Relaxed structures: amorphous As46Ge21Se33

A learned potential made each cell by melting and quenching, and DFT then relaxed it at 0 K.

A cell of the glass, with its volume free (As46Ge21Se33), relaxed in r2SCAN+rVV10:
100
Lattice="14.0218 0 0 0 14.0218 0 0 0 14.0218" pbc="T T T"
As 0.512 13.217 0.028
As 9.477 2.528 0.144
As 13.743 10.87 0.325
As 8.563 10.03 0.537
Se 12.033 7.896 0.641
Se 9.782 12.122 0.684
Se 5.513 8.112 0.949
As 5.319 4.655 1.039
As 10.398 4.689 1.022
Se 1.286 5.741 1.024
As 1.687 9.412 1.133
Se 13.397 2.451 1.363
Se 3.609 12.619 1.404
As 8.456 6.045 1.735
Ge 9.803 8.152 1.661
Se 6.696 1.558 1.761
As 12.572 11.379 2.429
Ge 12.599 8.954 2.717
Se 0.815 8.428 3.229
As 4.81 1.786 3.269
Ge 5.39 7.787 3.312
Ge 4.859 13.341 3.316
Se 6.965 12.218 3.397
Se 8.847 3.401 3.727
As 11.006 0.455 3.898
Se 10.702 8.237 3.916
Se 4.049 9.677 3.918
As 0.549 11.702 3.854
Se 4.539 5.81 4.091
Se 0.234 0.077 4.154
Se 7.447 8.516 4.315
As 11.051 4.147 4.393
As 8.672 1.122 4.571
Ge 6.116 10.454 4.797
Se 3.594 12.684 5.234
As 11.003 12.473 5.344
As 5.936 1.911 5.487
As 11.687 2.098 5.632
As 1.677 6.274 5.843
As 13.484 12.647 5.886
As 6.783 5.957 6.178
Se 10.218 5.299 6.362
Ge 4.078 0.595 6.548
Se 13.994 4.671 6.479
Se 12.722 8.37 6.618
As 5.321 4.027 6.666
Se 2.134 1.936 6.843
As 9.489 1.881 6.766
Ge 12.246 6.13 7.202
Se 2.221 10.085 7.186
As 5.07 7.377 7.314
As 6.159 10.688 7.276
Ge 3.449 5.533 7.351
Ge 0.947 8.087 7.416
Se 8.297 9.626 7.374
As 6.806 13.104 7.381
Ge 10.261 13.685 7.44
As 13.184 1.882 8.496
As 7.864 5.776 8.539
As 4.618 13.408 8.586
As 6.623 3.622 8.774
Ge 2.64 2.469 9.129
As 8.513 13.15 9.105
Se 11.995 13.921 9.106
Ge 8.983 10.763 9.36
Se 11.247 10.262 9.534
As 2.824 4.884 9.608
Se 12.027 5.987 9.57
As 5.999 7.057 9.609
Ge 2.018 10.128 9.56
Se 0.853 8.051 9.815
Ge 11.898 3.598 9.873
As 4.715 1.4 9.98
Se 0.786 12.046 10.211
Se 9.703 2.702 10.27
Se 0.712 1.71 10.364
As 5.147 4.841 10.408
Se 4.162 10.221 10.584
Se 7.67 10.062 11.203
Ge 3.866 0.223 11.995
Ge 11.626 10.061 11.991
As 8.984 3.971 12.186
Ge 2.024 12.585 12.182
As 12.536 3.793 12.277
Se 3.373 7.162 12.332
Se 5.939 13.151 12.417
As 2.498 3.356 12.487
As 9.336 8.913 12.518
As 10.58 12.388 12.452
As 12.627 13.767 12.492
As 10.855 5.513 12.726
As 3.22 10.519 12.786
Ge 1.002 7.685 13.296
Ge 11.82 1.813 13.619
Ge 3.374 5.304 13.709
As 5.808 2.61 13.775
Ge 0.489 3.822 13.805
As 6.784 6.336 13.927
As 3.519 1.671 13.959
As 5.216 11.502 13.992

A cell of the glass, with its volume free (As46Ge21Se33), relaxed in r2SCAN+rVV10:
100
Lattice="13.9136 0 0 0 13.9136 0 0 0 13.9136" pbc="T T T"
Se 10.67 4.289 0.153
As 1.251 10.683 0.393
As 13.6 2.752 0.496
As 1.494 1.029 0.627
As 12.904 12.956 0.725
As 6.816 2.944 0.908
As 1.521 4.496 1.042
Se 4.107 12.493 1.13
As 3.263 2.673 1.191
As 12.86 10.466 1.436
Ge 9.988 11.814 1.734
As 11.017 0.213 1.761
As 4.591 10.251 1.924
Se 1.997 7.648 2.13
Ge 10.533 5.249 2.294
As 6.173 0.906 2.417
As 0.803 13.327 2.385
As 2.188 9.995 2.62
Se 8.303 5.714 2.806
Ge 13.272 2.861 2.944
Se 11.955 7.157 2.862
Se 7.77 11.54 2.863
As 10.228 8.972 2.991
As 4.128 2.029 3.435
Se 1.014 4.551 3.389
Se 8.137 1.594 3.723
Se 11.173 3.575 3.863
As 5.24 4.188 3.994
As 11.473 -0.001 4.172
As 13.775 0.833 4.181
Ge 8.893 7.449 4.358
As 12.533 11.695 4.453
Se 6.624 8.088 4.623
Ge 5.968 13.465 4.778
As 10.618 10.301 4.991
Se 3.89 12.037 5.14
As 7.956 12.008 5.225
Ge 6.777 2.773 5.294
Ge 12.393 6.187 5.267
Se 13.719 8.529 5.657
Se 3.577 8.26 6.027
Ge 6.709 10.007 6.043
Se 4.092 4.599 6.062
As 2.321 13.687 6.109
Se 10.194 6.79 6.246
Se 5.732 1.135 6.646
Se 7.899 4.295 6.679
As 4.362 10.345 6.904
As 12.639 12.055 6.876
Ge 11.846 9.523 7.099
As 1.113 11.726 7.111
Ge 1.519 7.912 7.22
Se 12.299 3.934 7.403
As 5.912 5.306 7.63
Se 10.127 0.966 7.755
Se 1.627 5.581 7.791
Se 7.622 8.873 7.931
As 0.015 1.04 8.241
As 3.224 0.075 8.441
As 2.11 2.283 8.744
As 10.575 3.053 8.885
Ge 13.608 5.031 9.109
Se 1.678 9.352 9.106
Se 6.367 12.362 9.202
Se 10.068 11.331 9.275
As 1.103 12.979 9.274
As 5.477 3.628 9.481
Se 12.397 7.07 9.45
Se 8.422 6.158 9.647
Ge 7.846 10.537 9.605
Ge 9.776 13.633 9.782
Ge 12.46 1.945 10.034
Se 4.533 7.315 10.04
As 7.45 0.221 10.432
As 3.779 5.046 10.622
Ge 0.185 8.293 10.599
As 7.614 4.116 10.716
Ge 6.732 7.273 10.964
As 13.687 3.713 11.218
Ge 2.084 2.604 11.263
Se 11.399 0.329 11.444
Se 13.018 10.188 11.49
Se 3.967 13.907 11.553
As 7.363 9.499 11.812
As 4.979 10.236 11.856
As 1.638 0.124 12.091
As 1.263 6.787 12.192
As 11.271 6.01 12.409
As 6.978 5.536 12.68
Ge 7.527 13.42 12.822
As 4.592 5.188 12.959
Ge 5.234 12.42 12.976
Se 10.093 8.02 13.136
As 4.906 2.768 13.264
Se 9.173 11.765 13.332
Ge 12.251 9.05 13.438
Se 8.374 1.647 13.566
As 13.266 6.783 13.709
Ge 2.187 8.461 13.779
As 4.643 8.787 13.828

A cell of the glass, with its volume free (As46Ge21Se33), relaxed in r2SCAN+rVV10:
100
Lattice="14.0038 0 0 0 14.0038 0 0 0 14.0038" pbc="T T T"
Se 10.46 2.344 0.221
Ge 2.596 10.738 0.171
As 4.132 7.639 0.459
As 1.782 8.452 0.472
Se 0.728 12.199 0.47
Ge 2.081 0.083 1.04
As 5.827 9.324 1.07
As 4.741 11.537 1.098
Se 6.714 0.744 1.284
Se 11.699 9.039 1.303
Se 10.069 13.011 1.475
Se 0.604 1.831 1.673
Se 5.429 4.532 1.899
Ge 10.269 7.212 1.858
Ge 4.032 6.341 2.598
Ge 8.211 13.685 2.81
As 1.637 5.975 2.884
As 1.648 8.457 2.908
As 11.962 13.192 2.893
Se 3.416 13.536 2.938
As 11.693 5.703 3.117
As 8.213 7.964 3.098
As 8.707 3.359 3.178
Ge 13.237 9.374 3.19
As 9.157 10.254 3.559
Se 7.193 11.733 3.79
Ge 6.447 3.915 3.939
Se 12.625 2.654 4.161
As 3.039 2.866 4.328
As 1.95 0.655 4.497
As 4.967 7.729 4.497
Ge 11.136 0.831 4.56
As 8.744 1.312 4.604
As 12.034 7.662 4.584
As 11.783 11.303 4.556
As 10.066 4.788 4.771
Se 5.232 2.3 5.212
Ge 1.619 5.925 5.334
As 6.537 5.97 5.321
As 8.804 6.904 5.253
As 13.494 12.807 5.528
As 9.57 10.951 5.973
Se 3.346 7.41 6.206
Ge 13.454 3.285 6.299
As 13.698 7.156 6.309
As 1.905 3.725 6.419
As 2.857 11.394 6.377
As 3.325 13.848 6.393
As 11.627 13.866 6.758
Se 10.992 9.35 7.208
Se 12.557 5.291 7.295
As 0.592 11.738 7.407
Se 6.461 9.402 7.595
Ge 6.603 5.439 7.749
Se 12.397 1.842 7.892
Se 8.66 4.382 7.867
As 1.409 0.067 7.981
Se 6.291 13.082 8.168
Ge 8.808 12.976 8.348
Se 4.925 3.941 8.472
As 3.233 11.01 8.817
Ge 6.666 7.52 9.046
Se 1.732 5.88 9.161
As 5.678 11.073 9.224
Ge 10.104 5.959 9.294
Ge 11.07 10.289 9.392
As 3.059 13.393 9.649
As 13.761 8.525 9.714
As 12.502 12.237 9.827
Se 8.812 10.921 9.959
Se 9.398 0.695 10.07
Se 2.18 2.58 10.125
Ge 3.843 5.335 10.051
As 13.817 3.286 10.401
Se 4.705 7.599 10.461
Se 8.339 7.189 10.629
As 0.342 10.746 10.7
Se 10.623 3.975 10.828
As 11.638 8.545 11.022
As 1.197 7.081 11.195
Ge 1.738 0.594 11.452
As 13.284 5.475 11.678
As 7.901 13.928 11.729
Se 3.401 10.652 11.926
Ge 9.373 11.981 12.098
As 13.543 1.616 12.245
As 11.819 12.386 12.208
Se 3.922 4.661 12.283
Ge 5.665 6.405 12.643
As 12.802 10.129 12.576
As 6.607 9.651 12.734
As 5.376 11.843 12.68
Se 7.37 3.536 12.779
Ge 9.652 4.23 12.968
Se 3.447 0.72 13.214
Ge 8.3 1.488 13.613
As 1.014 3.068 13.618
Se 9.858 6.541 13.572
Se 8.723 10.307 13.678
Se 13.35 4.788 13.979

A cell of the glass, with its volume free (As46Ge21Se33), relaxed in r2SCAN+rVV10:
100
Lattice="14.0821 0 0 0 14.0821 0 0 0 14.0821" pbc="T T T"
Se 4.482 6.746 0.156
Se 3.566 10.65 0.372
Ge 2.195 6.221 0.539
As 8.284 6.506 0.669
As 10.542 7.397 0.688
Ge 3.897 12.995 0.778
As 13.977 1.799 0.903
Ge 12.917 4.227 1.015
As 11.088 14.035 0.999
As 1.027 8.239 1.389
Se 7.022 3.047 1.496
As 0.225 12.304 1.459
Se 5.891 13.585 1.941
As 9.097 11.015 2.128
As 2.125 4.346 2.226
Ge 8.678 4.607 2.234
As 7.105 7.998 2.233
As 2.071 13.866 2.228
Ge 5.037 6.644 2.478
Se 13.427 6.94 2.577
Ge 10.29 8.907 2.572
As 12.321 1.369 2.675
Se 10.969 4.018 2.653
As 4.355 4.388 3.279
Ge 11.062 11.739 3.544
Se 13.167 13.132 3.479
Se 8.863 0.724 3.676
Se 3.883 8.388 3.664
Se 12.261 9.682 3.654
Ge 1.039 5.866 3.836
Se 2.891 12.148 3.83
As 8.726 7.704 4.081
Ge 5.009 13.24 4.079
As 7.723 4.548 4.596
Se 4.736 1.265 5.188
As 1.501 1.668 5.238
As 2.59 7.158 5.231
As 9.782 5.661 5.343
Se 6.49 11.809 5.296
Ge 8.735 2.394 5.417
Ge 8.357 13.297 5.454
As 3.923 5.131 5.599
Se 13.932 4.933 5.662
Se 10.251 11.91 5.813
Se 13.473 1.106 6.21
As 8.117 8.787 6.242
Ge 1.891 3.862 6.323
Se 10.798 3.261 6.362
Se 6.086 7.48 6.438
As 2.998 0.228 6.507
Se 0.325 9.362 6.455
Se 7.925 0.881 7.11
As 9.368 6.922 7.466
As 0.346 11.535 7.487
Se 6.959 4.022 7.873
As 3.375 9.307 8.057
As 1.264 8.047 8.211
As 7.098 6.388 8.362
As 11.118 0.35 8.584
Ge 13.362 1.356 8.583
Ge 2.917 1.489 8.624
Se 2.439 11.436 8.736
As 10.395 2.772 8.771
As 1.935 3.743 8.806
Se 12.836 11.065 9.201
As 12.752 3.66 9.261
Se 3.761 5.089 9.533
Se 6.025 11.501 9.474
Se 1.104 0.211 9.65
Ge 5.621 3.601 9.835
As 4.933 1.251 10
Ge 13.981 9.114 10.018
Se 4.018 8.253 10.144
Se 9.522 10.419 10.101
Se 12.551 7.226 10.324
As 8.428 0.208 10.744
Ge 7.865 11.915 10.935
As 10.87 13.849 10.993
As 8.734 8.412 11.247
Ge 5.14 10.059 11.157
As 10.762 2.1 11.638
Se 7.111 4.35 11.577
As 13.009 3.035 11.723
As 3.363 1.267 11.951
As 3.339 11.432 12.143
Se 0.787 9.775 12.151
Se 1.469 5.577 12.437
Ge 13.362 6.563 12.479
As 4.746 13.42 12.62
As 6.849 9.063 12.662
As 11.727 4.812 12.936
Ge 10.575 9.07 12.851
As 7.997 0.557 13.183
Ge 6.701 2.671 13.242
As 7.341 11.359 13.272
Se 4.334 2.674 13.605
As 13.381 8.712 13.712
As 13.225 13.818 13.815
As 9.992 1.868 13.936
As 9.738 11.273 13.866

A cell of the glass, with its volume free (As46Ge21Se33), relaxed in r2SCAN+rVV10:
100
Lattice="14.0602 0 0 0 14.0602 0 0 0 14.0602" pbc="T T T"
As 4.326 9.84 0.006
As 8.264 3.853 0.129
As 3.186 13.316 0.084
As 8.183 10.462 0.152
Se 11.998 5.065 0.253
Se 5.984 4.481 0.559
Ge 0.133 4.33 0.843
As 6.421 8.814 0.872
Se 8.936 0.373 0.96
As 4.849 11.895 1.316
As 11.223 0.527 1.712
Se 1.154 6.317 1.697
Se 8.999 6.526 1.941
As 5.337 1.04 2.277
Se 0.341 2.485 2.289
Ge 4.531 6.599 2.26
Ge 11.133 5.568 2.409
As 11.479 12.283 2.605
Ge 5.618 3.408 2.658
Se 4.074 8.827 3.42
Se 3.686 4.535 3.494
As 3.275 0.903 3.575
Se 0.195 9.883 3.62
As 9.221 12.219 3.604
Se 12.14 7.297 3.683
Se 11.071 3.636 3.8
Ge 0.065 6.011 3.814
Ge 13.439 3.623 4.146
As 0.724 12.189 4.131
As 6.299 6.206 4.216
As 7.391 3.889 4.265
As 12.619 13.318 4.52
As 9.306 0.366 4.607
Se 7.836 8.059 4.602
Ge 2.096 8.838 4.633
As 3.715 12.745 4.596
As 6.108 12.193 4.773
Se 9.83 10.656 5.384
Se 1.459 6.741 5.559
As 3.642 2.256 5.671
Ge 7.251 0.123 5.811
Se 0.045 2.173 5.922
Ge 6.12 2.376 5.875
Ge 11.605 11.944 6.29
As 9.195 5.321 6.414
As 5.238 6.599 6.43
Ge 5.399 10.54 6.49
Ge 0.945 11.648 6.525
As 6.827 8.514 6.744
Se 2.81 9.99 6.654
Ge 3.591 14.025 6.711
As 13.109 10.214 7.176
Se 10.056 3.275 7.329
As 10.29 7.196 7.616
As 0.65 3.685 7.749
Ge 7.031 5.377 7.682
Se 12.438 6.213 7.794
Se 1.498 13.514 7.862
Se 11.072 13.637 7.88
Se 6.369 3.166 8.161
Se 7.459 13.842 8.153
Ge 5.156 13.384 8.541
As 2.87 2.951 8.684
Se 5.215 11.006 8.827
Ge 11.579 4.245 8.854
As 1.288 7.753 9.012
As 3.718 7.183 9.097
Se 13.296 2.715 9.413
As 12.961 10.682 9.568
As 10.481 10.222 9.69
As 12.551 13.162 9.728
Se 7.178 6.426 9.838
Ge 2.891 5.044 10.032
Ge 9.556 6.785 9.954
As 1.91 9.71 10.476
As 2.432 1.377 10.577
As 4.694 0.333 10.756
As 0.753 6.062 10.761
Se 10.634 4.888 10.901
Ge 10.733 12.215 11.074
Se 8.595 13.232 11.223
As 3.825 8.27 11.312
As 10.315 8.557 11.521
As 3.43 12.498 11.781
Se 4.335 4.591 11.871
As 8.002 9.403 11.925
Se 7.815 2.704 12.112
As 5.356 11.001 12.13
Se 11.507 1.47 12.32
Se 0.732 9.15 12.481
Ge 3.072 2.698 12.631
As 2.027 7.104 12.606
Ge 9.224 0.909 12.721
Se 0.767 3.433 12.828
As 6.898 7.394 12.947
Se 11.661 11.75 13.205
As 9 6.175 13.617
As 6.652 12.385 13.734
As 12.563 13.958 13.763
As 4.717 1.171 13.94

A cell of the glass, with its volume free (As46Ge21Se33), relaxed in r2SCAN+rVV10:
100
Lattice="13.9999 0 0 0 13.9999 0 0 0 13.9999" pbc="T T T"
Se 8.323 0.824 0.398
Ge 10.923 5.556 0.49
Se 0.617 12.965 0.539
Ge 0.484 4.825 0.944
Se 4.685 9.227 0.975
Se 10.94 13.114 1.062
Se 4.548 0.546 1.169
Se 5.942 4.097 1.182
Se 12.068 7.546 1.238
Se 7.889 7.335 1.387
Se 1.727 2.839 1.542
Ge 2.371 9.209 1.593
As 12.813 11.695 1.555
Se 9.924 4.223 2.317
Ge 7.76 5.176 2.368
Ge 5.799 2.098 2.463
As 8.109 1.234 2.749
As 13.552 6.311 2.786
As 2.161 11.346 2.839
As 1.891 7.424 3.219
Ge 0.871 2.573 3.697
Se 13.006 12.789 3.722
As 3.66 5.762 3.778
Se 12.611 2.037 3.934
Se 7.266 13.234 3.872
As 5.634 7.304 4.001
As 4.197 11.266 4.159
As 10.666 10.232 4.405
As 8.993 8.376 4.46
As 0.305 10.883 4.49
Se 7.045 5.429 4.622
As 4.906 2.479 4.765
Ge 12.346 4.37 4.898
Se 0.865 4.61 4.894
As 2.693 1.347 5.052
As 1.62 8.231 5.55
Se 12.165 8.783 5.612
Ge 3.035 12.912 5.595
Ge 6.281 0.536 5.664
Ge 3.704 9.573 5.938
Se 9.86 1.419 6.131
As 7.725 9.832 6.102
As 3.137 6.296 6.212
As 10.331 7.302 6.275
As 9.568 11.548 6.311
As 5.245 7.724 6.396
As 1.015 11.982 6.627
As 13.326 13.811 6.603
As 2.346 2.829 7.066
Se 4.831 13.277 7.101
As 12.565 4.2 7.446
As 7.972 0.763 7.465
Se 8.625 4.592 7.586
Ge 10.464 3.085 7.734
As 8.892 8.563 7.913
As 13.986 2.271 8.121
As 3.381 10.549 8.222
As 10.573 10.352 8.278
Ge 7.128 2.942 8.467
As 4.967 4.159 8.481
Se 12.393 12.847 8.554
As 6.966 11.759 8.826
As 3.807 1.947 8.903
As 2.406 8.37 8.939
Se 0.083 8.79 9.142
Se 1.729 5.376 9.367
As 5.476 9.874 9.447
Ge 12.405 0.951 9.705
Se 10.31 2.086 9.891
As 7.325 6.51 9.919
Ge 8.993 11.13 10.047
As 0.579 3.503 10.246
Ge 13.683 6.608 10.254
As 5.205 12.087 10.535
As 9.651 5.702 10.586
As 5.664 4.82 10.799
Se 2.419 2.144 10.852
Se 10.749 7.811 10.903
As 7.36 2.986 10.983
Se 1.783 12.197 10.967
As 3.307 8.285 11.248
Se 5.812 1.192 11.366
Se 9.338 13.088 11.427
Ge 8.964 9.223 11.644
As 6.845 8.075 11.752
Se 12.916 0.821 12.031
Se 12.365 10.91 12.009
Ge 1.208 7.346 12.259
Ge 2.509 10.341 12.342
Ge 13.898 12.705 12.288
As 6.231 11.708 12.769
As 9.149 4.914 12.86
Ge 10.481 11.877 13.106
As 7.155 6.272 13.355
Ge 6.229 0.113 13.493
Se 2.281 5.655 13.639
Se 12.617 4.084 13.668
As 0.737 9.334 13.762
Se 9.334 9.96 13.874
As 4.089 11.353 13.955
